Relaxed structures from a DFT study of Cu at the Σ7 (321)[-111] symmetric tilt grain boundary in fcc Rh

They can include metastable forms and reference structures, such as a clean host or a free molecule. Learned potentials proposed many of the starting structures, and made any amorphous part.

A periodic cell (CuRh143), relaxed in r2SCAN with the first 24 atoms held:
144
Lattice="8.7772 -4.1051 0 2.1943 8.2103 0 0 0 24.8754" pbc="T T T"
Rh 4.859 -0.434 0.525
Rh 2.664 3.671 0.525
Rh 9.247 3.671 0.525
Rh 2.851 1.184 0.847
Rh 9.433 1.184 0.847
Rh 7.239 5.289 0.847
Rh 9.316 -1.677 1.377
Rh 7.122 2.428 1.377
Rh 4.928 6.534 1.377
Rh 0.515 -0.152 1.903
Rh 7.097 -0.152 1.903
Rh 4.903 3.953 1.903
Rh 3.806 -0.152 22.973
Rh 1.611 3.953 22.973
Rh 8.194 3.953 22.973
Rh 6.025 -1.676 23.498
Rh 3.831 2.429 23.498
Rh 10.413 2.429 23.498
Rh 8.336 -2.921 24.029
Rh 6.142 1.184 24.029
Rh 3.947 5.289 24.029
Rh 1.568 -0.434 24.351
Rh 8.15 -0.434 24.351
Rh 5.956 3.671 24.351
Rh 7.135 -2.774 2.427
Rh 4.94 1.331 2.428
Rh 2.746 5.438 2.428
Rh 4.925 -1.331 2.949
Rh 2.732 2.774 2.948
Rh 9.317 2.775 2.95
Rh 2.728 0.139 3.414
Rh 9.311 0.14 3.411
Rh 7.117 4.246 3.412
Rh 0.546 1.612 3.94
Rh 7.129 1.614 3.939
Rh 4.935 5.72 3.941
Rh 7.13 -1.028 4.444
Rh 4.935 3.079 4.446
Rh 2.741 7.18 4.455
Rh 4.936 0.434 4.971
Rh 2.742 4.538 4.971
Rh 9.324 4.539 4.971
Rh 4.934 -2.21 5.474
Rh 2.741 1.894 5.471
Rh 9.323 1.891 5.472
Rh 2.733 -0.735 5.966
Rh 9.316 -0.741 5.958
Rh 7.119 3.363 5.956
Rh 0.547 0.741 6.493
Rh 7.131 0.74 6.492
Rh 4.935 4.846 6.494
Rh 7.122 -1.897 6.974
Rh 4.927 2.211 6.979
Rh 2.732 6.312 6.982
Rh 4.934 -0.434 7.486
Rh 2.731 3.668 7.485
Rh 9.314 3.664 7.479
Rh 2.733 1.028 8.009
Rh 9.315 1.02 8.012
Rh 7.12 5.127 8.002
Rh 9.317 -1.609 8.514
Rh 7.123 2.488 8.509
Rh 4.927 6.593 8.517
Rh 0.551 -0.147 9.036
Rh 7.13 -0.148 9.04
Rh 4.929 3.966 9.045
Rh 7.132 -2.78 9.494
Rh 4.933 1.337 9.505
Rh 2.737 5.435 9.506
Rh 4.918 -1.336 10.026
Rh 2.732 2.78 10.027
Rh 9.321 2.764 10.021
Rh 2.761 0.147 10.545
Rh 7.153 4.252 10.542
Rh 9.349 0.141 10.566
Rh 0.546 1.663 11.055
Rh 7.132 1.679 11.07
Rh 4.942 5.775 11.064
Rh 7.014 -1.187 11.6
Rh 4.821 2.93 11.605
Rh 2.627 7.029 11.597
Rh 5.006 0.434 11.917
Cu 2.864 4.545 11.908
Rh 9.39 4.535 11.913
Rh 1.731 0.443 12.957
Rh 8.306 0.438 12.965
Rh 6.126 4.541 12.959
Rh 1.556 2.96 13.235
Rh 3.728 -1.191 13.278
Rh 8.123 2.917 13.289
Rh 6.047 -2.428 13.817
Rh 3.849 1.671 13.82
Rh 1.671 5.77 13.788
Rh 6.069 0.153 14.334
Rh 3.872 4.256 14.31
Rh 10.459 4.256 14.322
Rh 8.238 -1.335 14.845
Rh 3.833 6.877 14.845
Rh 6.032 2.775 14.858
Rh 1.657 1.337 15.365
Rh 8.242 1.33 15.381
Rh 6.043 5.436 15.38
Rh 3.854 -0.139 15.841
Rh 1.668 3.966 15.82
Rh 8.242 3.965 15.842
Rh 6.043 -1.61 16.366
Rh 3.844 2.495 16.367
Rh 10.425 2.491 16.357
Rh 8.231 -3.078 16.867
Rh 6.036 1.027 16.874
Rh 3.841 5.131 16.867
Rh 1.645 -0.432 17.388
Rh 8.23 -0.435 17.395
Rh 6.032 3.672 17.398
Rh 1.643 2.213 17.895
Rh 8.227 2.21 17.899
Rh 6.033 6.317 17.898
Rh 3.847 0.743 18.38
Rh 1.653 4.844 18.377
Rh 8.237 4.846 18.383
Rh 6.031 -0.741 18.92
Rh 3.836 3.366 18.919
Rh 10.42 3.362 18.912
Rh 8.234 -2.212 19.402
Rh 6.04 1.894 19.405
Rh 3.844 6.001 19.4
Rh 1.65 0.434 19.901
Rh 8.234 0.434 19.904
Rh 6.039 4.54 19.906
Rh 3.843 -1.024 20.43
Rh 1.649 3.08 20.429
Rh 8.233 3.079 20.43
Rh 6.034 -2.492 20.937
Rh 3.839 1.613 20.935
Rh 1.647 5.718 20.934
Rh 6.023 0.141 21.464
Rh 3.829 4.247 21.464
Rh 10.412 4.245 21.462
Rh 8.22 -1.331 21.926
Rh 6.025 2.775 21.926
Rh 3.831 6.88 21.925
Rh 1.649 1.331 22.446
Rh 8.233 1.331 22.446
Rh 6.038 5.437 22.448

A periodic cell (CuRh143), relaxed in r2SCAN with the first 24 atoms held:
144
Lattice="8.7772 -4.1051 0 2.1943 8.2103 0 0 0 24.8754" pbc="T T T"
Rh 4.859 -0.434 0.525
Rh 2.664 3.671 0.525
Rh 9.247 3.671 0.525
Rh 2.851 1.184 0.847
Rh 9.433 1.184 0.847
Rh 7.239 5.289 0.847
Rh 9.316 -1.677 1.377
Rh 7.122 2.428 1.377
Rh 4.928 6.534 1.377
Rh 0.515 -0.152 1.903
Rh 7.097 -0.152 1.903
Rh 4.903 3.953 1.903
Rh 3.806 -0.152 22.973
Rh 1.611 3.953 22.973
Rh 8.194 3.953 22.973
Rh 6.025 -1.676 23.498
Rh 3.831 2.429 23.498
Rh 10.413 2.429 23.498
Rh 8.336 -2.921 24.029
Rh 6.142 1.184 24.029
Rh 3.947 5.289 24.029
Rh 1.568 -0.434 24.351
Rh 8.15 -0.434 24.351
Rh 5.956 3.671 24.351
Rh 7.137 -2.774 2.426
Rh 4.942 1.333 2.426
Rh 2.748 5.436 2.427
Rh 4.929 -1.331 2.948
Rh 2.736 2.773 2.949
Rh 9.318 2.772 2.948
Rh 2.732 0.14 3.411
Rh 9.316 0.137 3.414
Rh 7.12 4.244 3.409
Rh 0.551 1.612 3.936
Rh 7.132 1.612 3.937
Rh 4.939 5.718 3.938
Rh 7.133 -1.029 4.442
Rh 4.94 3.077 4.445
Rh 2.747 7.182 4.442
Rh 4.942 0.432 4.969
Rh 2.749 4.541 4.973
Rh 9.33 4.538 4.968
Rh 4.942 -2.214 5.468
Rh 2.748 1.892 5.472
Rh 9.33 1.889 5.468
Rh 2.739 -0.742 5.955
Rh 9.324 -0.744 5.952
Rh 7.128 3.359 5.95
Rh 0.555 0.736 6.49
Rh 7.14 0.735 6.492
Rh 4.95 4.842 6.495
Rh 7.132 -1.9 6.972
Rh 4.938 2.205 6.977
Rh 2.742 6.307 6.974
Rh 4.935 -0.441 7.477
Rh 2.745 3.663 7.48
Rh 9.327 3.664 7.469
Rh 2.739 1.026 8.008
Rh 9.329 1.016 8.006
Rh 7.126 5.12 8.001
Rh 9.32 -1.618 8.502
Rh 7.139 2.487 8.506
Rh 4.944 6.596 8.508
Rh 0.562 -0.149 9.022
Rh 7.153 -0.149 9.033
Rh 4.952 3.955 9.042
Rh 7.14 -2.788 9.479
Rh 4.948 1.323 9.499
Rh 2.756 5.425 9.493
Rh 4.943 -1.338 10.019
Rh 2.737 2.768 10.024
Rh 9.331 2.771 10.016
Rh 2.777 0.152 10.544
Rh 9.359 0.13 10.572
Rh 7.18 4.256 10.555
Cu 0.594 1.667 11.014
Rh 7.147 1.673 11.058
Rh 4.957 5.781 11.056
Rh 7.057 -1.183 11.571
Rh 4.827 2.906 11.607
Rh 2.656 7.039 11.574
Rh 5.04 0.422 11.922
Rh 9.467 4.549 11.902
Rh 2.839 4.555 11.91
Rh 1.696 0.454 12.943
Rh 8.296 0.452 12.968
Rh 6.107 4.543 12.961
Rh 3.72 -1.176 13.28
Rh 1.544 2.954 13.291
Rh 8.13 2.95 13.277
Rh 6.049 -2.425 13.792
Rh 3.837 1.67 13.806
Rh 1.652 5.79 13.809
Rh 6.059 0.154 14.342
Rh 3.867 4.258 14.332
Rh 10.444 4.264 14.347
Rh 8.217 -1.325 14.855
Rh 6.023 2.776 14.858
Rh 3.827 6.887 14.858
Rh 1.646 1.337 15.372
Rh 8.228 1.342 15.379
Rh 6.036 5.441 15.376
Rh 3.842 -0.138 15.845
Rh 1.65 3.968 15.842
Rh 8.23 3.97 15.845
Rh 6.029 -1.61 16.369
Rh 3.834 2.493 16.368
Rh 10.417 2.498 16.37
Rh 8.22 -3.073 16.876
Rh 6.027 1.031 16.875
Rh 3.833 5.138 16.869
Rh 1.637 -0.43 17.4
Rh 8.22 -0.43 17.398
Rh 6.024 3.675 17.399
Rh 1.638 2.214 17.902
Rh 8.22 2.215 17.902
Rh 6.027 6.319 17.901
Rh 3.841 0.744 18.386
Rh 1.648 4.848 18.379
Rh 8.229 4.849 18.386
Rh 6.025 -0.738 18.92
Rh 3.831 3.368 18.92
Rh 10.413 3.367 18.922
Rh 8.228 -2.208 19.407
Rh 6.034 1.898 19.406
Rh 3.839 6.002 19.405
Rh 1.645 0.436 19.908
Rh 8.229 0.437 19.906
Rh 6.034 4.542 19.908
Rh 3.839 -1.024 20.433
Rh 1.645 3.081 20.431
Rh 8.227 3.081 20.434
Rh 6.03 -2.49 20.939
Rh 3.836 1.615 20.938
Rh 1.642 5.72 20.937
Rh 6.021 0.142 21.464
Rh 3.826 4.248 21.464
Rh 10.409 4.247 21.465
Rh 8.217 -1.329 21.928
Rh 6.023 2.775 21.928
Rh 3.829 6.88 21.928
Rh 1.648 1.332 22.448
Rh 8.231 1.332 22.449
Rh 6.036 5.437 22.449

A periodic cell (CuRh143), relaxed in r2SCAN with the first 24 atoms held:
144
Lattice="8.7772 -4.1051 0 2.1943 8.2103 0 0 0 24.8754" pbc="T T T"
Rh 4.859 -0.434 0.525
Rh 2.664 3.671 0.525
Rh 9.247 3.671 0.525
Rh 2.851 1.184 0.847
Rh 9.433 1.184 0.847
Rh 7.239 5.289 0.847
Rh 9.316 -1.677 1.377
Rh 7.122 2.428 1.377
Rh 4.928 6.534 1.377
Rh 0.515 -0.152 1.903
Rh 7.097 -0.152 1.903
Rh 4.903 3.953 1.903
Rh 3.806 -0.152 22.973
Rh 1.611 3.953 22.973
Rh 8.194 3.953 22.973
Rh 6.025 -1.676 23.498
Rh 3.831 2.429 23.498
Rh 10.413 2.429 23.498
Rh 8.336 -2.921 24.029
Rh 6.142 1.184 24.029
Rh 3.947 5.289 24.029
Rh 1.568 -0.434 24.351
Rh 8.15 -0.434 24.351
Rh 5.956 3.671 24.351
Rh 7.135 -2.771 2.422
Rh 4.94 1.331 2.425
Rh 2.747 5.438 2.425
Rh 4.929 -1.33 2.949
Rh 2.734 2.773 2.947
Rh 9.316 2.78 2.951
Rh 2.73 0.14 3.409
Rh 9.313 0.142 3.41
Rh 7.119 4.247 3.405
Rh 0.547 1.616 3.938
Rh 7.133 1.614 3.933
Rh 4.937 5.716 3.935
Rh 7.131 -1.027 4.443
Rh 4.939 3.075 4.445
Rh 2.75 7.182 4.444
Rh 4.94 0.43 4.97
Rh 2.745 4.537 4.968
Rh 9.328 4.538 4.966
Rh 4.94 -2.21 5.467
Rh 2.746 1.891 5.47
Rh 9.326 1.891 5.469
Rh 2.731 -0.747 5.956
Rh 9.313 -0.74 5.957
Rh 7.127 3.362 5.952
Rh 0.551 0.742 6.488
Rh 7.131 0.734 6.495
Rh 4.944 4.843 6.489
Rh 7.126 -1.893 6.971
Rh 4.938 2.203 6.974
Rh 2.733 6.313 6.974
Rh 4.934 -0.441 7.483
Rh 2.737 3.667 7.475
Rh 9.319 3.669 7.471
Rh 2.738 1.026 7.999
Rh 9.311 1.022 7.995
Rh 7.131 5.134 8
Rh 9.317 -1.611 8.503
Rh 7.128 2.49 8.503
Rh 4.936 6.596 8.506
Rh 0.559 -0.142 9.026
Cu 7.138 -0.146 9.034
Rh 4.946 3.962 9.034
Rh 7.14 -2.777 9.488
Rh 4.954 1.33 9.494
Rh 2.746 5.432 9.488
Rh 4.937 -1.334 10.02
Rh 2.736 2.772 10.012
Rh 9.316 2.768 10.008
Rh 2.777 0.154 10.534
Rh 9.353 0.155 10.535
Rh 7.163 4.252 10.54
Rh 0.551 1.678 11.052
Rh 7.15 1.657 11.052
Rh 4.947 5.782 11.059
Rh 7.022 -1.179 11.576
Rh 4.827 2.92 11.595
Rh 2.631 7.027 11.587
Rh 5.018 0.434 11.909
Rh 2.818 4.54 11.907
Rh 9.4 4.536 11.908
Rh 1.725 0.433 12.956
Rh 8.31 0.427 12.956
Rh 6.118 4.538 12.959
Rh 3.731 -1.184 13.279
Rh 1.538 2.917 13.278
Rh 8.11 2.913 13.27
Rh 6.051 -2.421 13.807
Rh 3.851 1.674 13.811
Rh 1.656 5.78 13.812
Rh 6.067 0.154 14.336
Rh 3.873 4.259 14.327
Rh 10.455 4.257 14.331
Rh 8.226 -1.331 14.862
Rh 6.03 2.775 14.861
Rh 3.836 6.88 14.859
Rh 1.655 1.328 15.38
Rh 8.238 1.33 15.378
Rh 6.045 5.437 15.379
Rh 3.851 -0.141 15.844
Rh 1.658 3.964 15.842
Rh 8.241 3.966 15.836
Rh 6.036 -1.612 16.371
Rh 3.841 2.492 16.368
Rh 10.424 2.492 16.369
Rh 8.226 -3.081 16.875
Rh 6.032 1.026 16.875
Rh 3.839 5.13 16.873
Rh 1.642 -0.435 17.4
Rh 8.225 -0.434 17.4
Rh 6.032 3.671 17.399
Rh 1.642 2.21 17.901
Rh 8.225 2.211 17.9
Rh 6.031 6.315 17.902
Rh 3.845 0.74 18.386
Rh 1.651 4.846 18.384
Rh 8.234 4.846 18.384
Rh 6.029 -0.74 18.923
Rh 3.835 3.365 18.922
Rh 10.417 3.364 18.922
Rh 8.232 -2.211 19.406
Rh 6.037 1.895 19.406
Rh 3.843 5.999 19.406
Rh 1.649 0.434 19.908
Rh 8.232 0.435 19.908
Rh 6.037 4.54 19.908
Rh 3.842 -1.026 20.433
Rh 1.648 3.079 20.432
Rh 8.23 3.08 20.432
Rh 6.033 -2.492 20.938
Rh 3.839 1.613 20.938
Rh 1.644 5.718 20.938
Rh 6.022 0.141 21.465
Rh 3.827 4.246 21.465
Rh 10.411 4.246 21.465
Rh 8.219 -1.33 21.928
Rh 6.025 2.775 21.928
Rh 3.83 6.88 21.928
Rh 1.649 1.332 22.449
Rh 8.232 1.332 22.449
Rh 6.037 5.437 22.449

A periodic cell (CuRh143), relaxed in r2SCAN with the first 24 atoms held:
144
Lattice="8.7772 -4.1051 0 2.1943 8.2103 0 0 0 24.8754" pbc="T T T"
Rh 4.859 -0.434 0.525
Rh 2.664 3.671 0.525
Rh 9.247 3.671 0.525
Rh 2.851 1.184 0.847
Rh 9.433 1.184 0.847
Rh 7.239 5.289 0.847
Rh 9.316 -1.677 1.377
Rh 7.122 2.428 1.377
Rh 4.928 6.534 1.377
Rh 0.515 -0.152 1.903
Rh 7.097 -0.152 1.903
Rh 4.903 3.953 1.903
Rh 3.806 -0.152 22.973
Rh 1.611 3.953 22.973
Rh 8.194 3.953 22.973
Rh 6.025 -1.676 23.498
Rh 3.831 2.429 23.498
Rh 10.413 2.429 23.498
Rh 8.336 -2.921 24.029
Rh 6.142 1.184 24.029
Rh 3.947 5.289 24.029
Rh 1.568 -0.434 24.351
Rh 8.15 -0.434 24.351
Rh 5.956 3.671 24.351
Rh 7.135 -2.771 2.424
Rh 4.941 1.335 2.425
Rh 2.747 5.438 2.431
Rh 4.928 -1.329 2.947
Rh 2.733 2.776 2.945
Rh 9.313 2.777 2.947
Rh 2.73 0.144 3.408
Rh 9.31 0.143 3.406
Rh 7.118 4.25 3.411
Rh 0.548 1.618 3.938
Rh 7.129 1.617 3.938
Rh 4.939 5.729 3.942
Rh 7.13 -1.023 4.442
Rh 4.938 3.085 4.444
Rh 2.743 7.191 4.441
Rh 4.937 0.441 4.969
Rh 2.745 4.547 4.955
Rh 9.327 4.542 4.965
Rh 4.944 -2.205 5.473
Rh 2.742 1.901 5.469
Rh 9.326 1.896 5.469
Rh 2.733 -0.734 5.96
Rh 9.318 -0.737 5.95
Rh 7.122 3.367 5.954
Rh 0.551 0.748 6.488
Rh 7.133 0.742 6.492
Rh 4.94 4.851 6.494
Rh 7.122 -1.895 6.977
Rh 4.925 2.218 6.977
Rh 2.736 6.319 6.972
Rh 4.928 -0.43 7.477
Rh 2.732 3.679 7.468
Rh 9.321 3.672 7.475
Rh 2.739 1.041 8
Rh 9.321 1.026 7.999
Rh 7.123 5.134 8.002
Rh 9.32 -1.605 8.504
Rh 7.126 2.494 8.507
Rh 4.93 6.602 8.507
Rh 0.563 -0.13 9.037
Rh 7.136 -0.136 9.038
Rh 4.936 3.963 9.03
Rh 7.142 -2.768 9.496
Rh 4.942 1.336 9.498
Rh 2.744 5.429 9.487
Rh 4.925 -1.326 10.015
Cu 2.728 2.761 9.986
Rh 9.319 2.777 10.011
Rh 2.77 0.16 10.542
Rh 9.357 0.153 10.538
Rh 7.165 4.259 10.541
Rh 0.57 1.682 11.056
Rh 7.138 1.684 11.062
Rh 4.937 5.789 11.059
Rh 7.01 -1.187 11.596
Rh 4.784 2.934 11.582
Rh 2.62 7.005 11.601
Rh 5.017 0.444 11.913
Rh 2.805 4.511 11.886
Rh 9.422 4.54 11.912
Rh 6.114 4.522 12.95
Rh 1.724 0.422 12.955
Rh 8.309 0.426 12.957
Rh 3.736 -1.198 13.274
Rh 1.538 2.913 13.283
Rh 8.13 2.921 13.28
Rh 6.048 -2.442 13.816
Rh 3.846 1.663 13.817
Rh 1.662 5.758 13.811
Rh 6.067 0.142 14.331
Rh 3.874 4.244 14.327
Rh 10.457 4.242 14.334
Rh 8.225 -1.341 14.861
Rh 6.033 2.763 14.857
Rh 3.839 6.867 14.856
Rh 1.655 1.321 15.379
Rh 8.242 1.323 15.377
Rh 6.044 5.424 15.376
Rh 3.852 -0.152 15.842
Rh 1.659 3.953 15.846
Rh 8.242 3.955 15.845
Rh 6.036 -1.621 16.37
Rh 3.843 2.483 16.369
Rh 10.427 2.483 16.37
Rh 8.228 -3.088 16.875
Rh 6.034 1.018 16.872
Rh 3.84 5.123 16.875
Rh 1.644 -0.442 17.399
Rh 8.226 -0.442 17.4
Rh 6.032 3.663 17.4
Rh 1.643 2.203 17.902
Rh 8.226 2.203 17.901
Rh 6.032 6.308 17.9
Rh 3.846 0.734 18.384
Rh 1.652 4.839 18.386
Rh 8.234 4.839 18.385
Rh 6.03 -0.746 18.922
Rh 3.835 3.359 18.922
Rh 10.418 3.359 18.923
Rh 8.232 -2.216 19.406
Rh 6.039 1.889 19.406
Rh 3.844 5.994 19.406
Rh 1.65 0.43 19.907
Rh 8.232 0.43 19.908
Rh 6.038 4.535 19.907
Rh 3.842 -1.03 20.432
Rh 1.648 3.075 20.432
Rh 8.231 3.076 20.432
Rh 6.033 -2.495 20.938
Rh 3.84 1.61 20.938
Rh 1.645 5.715 20.938
Rh 6.023 0.138 21.465
Rh 3.828 4.243 21.466
Rh 10.411 4.243 21.465
Rh 8.219 -1.333 21.928
Rh 6.025 2.772 21.928
Rh 3.83 6.877 21.927
Rh 1.65 1.33 22.449
Rh 8.232 1.331 22.449
Rh 6.037 5.435 22.449

A periodic cell (CuRh143), relaxed in r2SCAN with the first 24 atoms held:
144
Lattice="8.7772 -4.1051 0 2.1943 8.2103 0 0 0 24.8754" pbc="T T T"
Rh 4.859 -0.434 0.525
Rh 2.664 3.671 0.525
Rh 9.247 3.671 0.525
Rh 2.851 1.184 0.847
Rh 9.433 1.184 0.847
Rh 7.239 5.289 0.847
Rh 9.316 -1.677 1.377
Rh 7.122 2.428 1.377
Rh 4.928 6.534 1.377
Rh 0.515 -0.152 1.903
Rh 7.097 -0.152 1.903
Rh 4.903 3.953 1.903
Rh 3.806 -0.152 22.973
Rh 1.611 3.953 22.973
Rh 8.194 3.953 22.973
Rh 6.025 -1.676 23.498
Rh 3.831 2.429 23.498
Rh 10.413 2.429 23.498
Rh 8.336 -2.921 24.029
Rh 6.142 1.184 24.029
Rh 3.947 5.289 24.029
Rh 1.568 -0.434 24.351
Rh 8.15 -0.434 24.351
Rh 5.956 3.671 24.351
Rh 7.136 -2.77 2.425
Rh 4.941 1.335 2.425
Rh 2.747 5.439 2.425
Rh 4.928 -1.328 2.948
Rh 2.733 2.777 2.948
Rh 9.316 2.777 2.947
Rh 2.731 0.145 3.41
Rh 9.313 0.143 3.408
Rh 7.119 4.25 3.409
Rh 0.546 1.616 3.941
Rh 7.13 1.618 3.937
Rh 4.936 5.724 3.939
Rh 7.131 -1.022 4.444
Rh 4.937 3.084 4.444
Rh 2.744 7.189 4.441
Rh 4.938 0.442 4.968
Rh 2.745 4.546 4.966
Rh 9.326 4.545 4.967
Rh 4.938 -2.204 5.47
Rh 2.745 1.906 5.474
Rh 9.328 1.899 5.47
Rh 2.735 -0.733 5.957
Rh 9.318 -0.734 5.951
Rh 7.124 3.371 5.951
Rh 0.552 0.748 6.488
Rh 7.135 0.746 6.487
Rh 4.94 4.854 6.493
Rh 7.125 -1.888 6.973
Rh 4.938 2.221 6.978
Rh 2.736 6.324 6.972
Rh 4.93 -0.428 7.477
Rh 2.737 3.677 7.475
Rh 9.319 3.677 7.475
Rh 2.739 1.036 8.002
Rh 9.321 1.039 8.002
Rh 7.127 5.136 8.002
Rh 9.322 -1.602 8.507
Rh 7.122 2.499 8.505
Rh 4.928 6.602 8.513
Rh 0.557 -0.132 9.027
Rh 7.14 -0.133 9.034
Rh 4.944 3.978 9.046
Rh 7.141 -2.772 9.496
Rh 4.944 1.343 9.496
Rh 2.737 5.442 9.498
Rh 4.93 -1.323 10.01
Rh 2.734 2.79 10.021
Rh 9.305 2.781 10.006
Rh 2.769 0.159 10.533
Rh 9.361 0.169 10.546
Rh 7.165 4.273 10.556
Rh 0.563 1.689 11.056
Rh 7.131 1.683 11.064
Rh 4.933 5.802 11.073
Cu 2.631 7.061 11.524
Rh 7.01 -1.2 11.601
Rh 4.81 2.919 11.608
Rh 5.014 0.429 11.912
Rh 9.448 4.52 11.913
Rh 2.82 4.574 11.917
Rh 1.727 0.397 12.932
Rh 8.307 0.423 12.956
Rh 6.115 4.533 12.959
Rh 3.743 -1.193 13.295
Rh 1.535 2.897 13.263
Rh 8.123 2.912 13.277
Rh 6.052 -2.455 13.813
Rh 3.843 1.658 13.82
Rh 1.653 5.751 13.83
Rh 6.065 0.136 14.329
Rh 3.872 4.245 14.328
Rh 10.46 4.232 14.335
Rh 8.23 -1.347 14.849
Rh 6.025 2.758 14.853
Rh 3.836 6.867 14.853
Rh 1.653 1.314 15.374
Rh 8.234 1.318 15.38
Rh 6.043 5.422 15.383
Rh 3.851 -0.152 15.848
Rh 8.239 3.949 15.845
Rh 1.656 3.952 15.842
Rh 6.037 -1.626 16.363
Rh 3.838 2.482 16.368
Rh 10.425 2.481 16.372
Rh 8.227 -3.089 16.872
Rh 6.032 1.015 16.873
Rh 3.838 5.122 16.875
Rh 1.642 -0.443 17.399
Rh 8.226 -0.444 17.398
Rh 6.03 3.66 17.398
Rh 1.642 2.206 17.894
Rh 8.225 2.201 17.902
Rh 6.031 6.307 17.902
Rh 3.844 0.733 18.386
Rh 1.651 4.839 18.388
Rh 8.234 4.838 18.385
Rh 6.03 -0.748 18.919
Rh 3.835 3.358 18.923
Rh 10.418 3.359 18.924
Rh 8.232 -2.217 19.405
Rh 6.037 1.887 19.406
Rh 3.844 5.994 19.406
Rh 1.649 0.429 19.908
Rh 8.231 0.428 19.908
Rh 6.038 4.534 19.907
Rh 3.842 -1.03 20.432
Rh 1.647 3.073 20.43
Rh 8.23 3.075 20.432
Rh 6.033 -2.496 20.937
Rh 3.839 1.609 20.938
Rh 1.644 5.714 20.938
Rh 6.022 0.137 21.465
Rh 3.828 4.242 21.465
Rh 10.41 4.243 21.466
Rh 8.219 -1.333 21.928
Rh 6.024 2.771 21.928
Rh 3.83 6.876 21.929
Rh 1.649 1.33 22.448
Rh 8.232 1.33 22.448
Rh 6.038 5.435 22.448

A periodic cell (CuRh143), relaxed in r2SCAN with the first 24 atoms held:
144
Lattice="8.7772 -4.1051 0 2.1943 8.2103 0 0 0 24.8754" pbc="T T T"
Rh 4.859 -0.434 0.525
Rh 2.664 3.671 0.525
Rh 9.247 3.671 0.525
Rh 2.851 1.184 0.847
Rh 9.433 1.184 0.847
Rh 7.239 5.289 0.847
Rh 9.316 -1.677 1.377
Rh 7.122 2.428 1.377
Rh 4.928 6.534 1.377
Rh 0.515 -0.152 1.903
Rh 7.097 -0.152 1.903
Rh 4.903 3.953 1.903
Rh 3.806 -0.152 22.973
Rh 1.611 3.953 22.973
Rh 8.194 3.953 22.973
Rh 6.025 -1.676 23.498
Rh 3.831 2.429 23.498
Rh 10.413 2.429 23.498
Rh 8.336 -2.921 24.029
Rh 6.142 1.184 24.029
Rh 3.947 5.289 24.029
Rh 1.568 -0.434 24.351
Rh 8.15 -0.434 24.351
Rh 5.956 3.671 24.351
Rh 7.135 -2.773 2.424
Rh 4.942 1.333 2.426
Rh 2.748 5.439 2.425
Rh 4.927 -1.33 2.948
Rh 2.733 2.776 2.946
Rh 9.315 2.774 2.946
Rh 2.731 0.146 3.416
Rh 9.314 0.143 3.41
Rh 7.119 4.246 3.41
Rh 0.548 1.614 3.934
Rh 7.13 1.615 3.936
Rh 4.937 5.721 3.94
Rh 7.133 -1.029 4.44
Rh 4.937 3.083 4.444
Rh 2.744 7.183 4.445
Rh 4.947 0.436 4.971
Rh 2.744 4.541 4.969
Rh 9.33 4.538 4.969
Rh 4.94 -2.213 5.471
Rh 2.746 1.894 5.47
Rh 9.329 1.893 5.468
Rh 9.32 -0.739 5.948
Rh 2.738 -0.739 5.955
Rh 7.126 3.362 5.953
Rh 0.555 0.741 6.492
Rh 7.13 0.735 6.489
Rh 4.938 4.849 6.498
Rh 7.131 -1.896 6.973
Rh 4.932 2.213 6.975
Rh 2.739 6.314 6.978
Rh 4.93 -0.436 7.478
Rh 2.738 3.671 7.476
Rh 9.328 3.664 7.476
Rh 2.741 1.026 7.997
Rh 9.315 1.021 8.006
Rh 7.129 5.13 8.003
Rh 9.329 -1.606 8.506
Rh 7.13 2.491 8.503
Rh 4.932 6.595 8.509
Rh 0.559 -0.146 9.034
Rh 7.142 -0.14 9.034
Rh 4.944 3.972 9.035
Cu 2.747 5.431 9.447
Rh 7.144 -2.772 9.495
Rh 4.946 1.335 9.491
Rh 4.935 -1.334 10.013
Rh 2.735 2.79 10.011
Rh 9.325 2.774 10.001
Rh 2.78 0.159 10.537
Rh 9.366 0.16 10.539
Rh 7.173 4.26 10.54
Rh 0.562 1.686 11.063
Rh 7.146 1.683 11.057
Rh 4.945 5.798 11.065
Rh 7.024 -1.194 11.598
Rh 4.822 2.915 11.59
Rh 2.664 7.018 11.551
Rh 5.025 0.431 11.91
Rh 9.424 4.526 11.909
Rh 2.84 4.556 11.867
Rh 1.716 0.436 12.958
Rh 8.307 0.434 12.956
Rh 6.113 4.537 12.954
Rh 3.732 -1.18 13.286
Rh 1.553 2.941 13.283
Rh 8.122 2.921 13.279
Rh 6.045 -2.437 13.808
Rh 3.844 1.667 13.81
Rh 1.66 5.774 13.794
Rh 6.065 0.148 14.332
Rh 3.861 4.257 14.315
Rh 10.45 4.251 14.337
Rh 8.226 -1.336 14.853
Rh 6.026 2.772 14.854
Rh 3.832 6.877 14.857
Rh 1.651 1.327 15.379
Rh 8.234 1.328 15.378
Rh 6.04 5.431 15.376
Rh 3.849 -0.145 15.841
Rh 1.655 3.963 15.841
Rh 8.237 3.961 15.844
Rh 6.035 -1.616 16.367
Rh 3.839 2.49 16.366
Rh 10.421 2.488 16.365
Rh 8.224 -3.081 16.873
Rh 6.03 1.025 16.871
Rh 3.836 5.126 16.87
Rh 1.64 -0.438 17.398
Rh 8.223 -0.437 17.398
Rh 6.028 3.668 17.398
Rh 1.64 2.21 17.9
Rh 8.223 2.208 17.9
Rh 6.029 6.312 17.899
Rh 3.844 0.738 18.383
Rh 1.649 4.843 18.383
Rh 8.232 4.843 18.384
Rh 6.027 -0.743 18.92
Rh 3.833 3.363 18.92
Rh 10.416 3.362 18.92
Rh 8.231 -2.212 19.405
Rh 6.036 1.892 19.405
Rh 3.842 5.998 19.404
Rh 1.647 0.433 19.906
Rh 8.23 0.433 19.906
Rh 6.036 4.538 19.907
Rh 3.841 -1.026 20.43
Rh 1.646 3.078 20.432
Rh 8.229 3.078 20.432
Rh 6.031 -2.493 20.937
Rh 3.838 1.612 20.937
Rh 1.644 5.717 20.938
Rh 6.021 0.14 21.464
Rh 3.827 4.245 21.465
Rh 10.41 4.245 21.464
Rh 8.218 -1.331 21.927
Rh 6.024 2.774 21.927
Rh 3.83 6.879 21.927
Rh 1.648 1.331 22.448
Rh 8.231 1.331 22.448
Rh 6.037 5.436 22.448
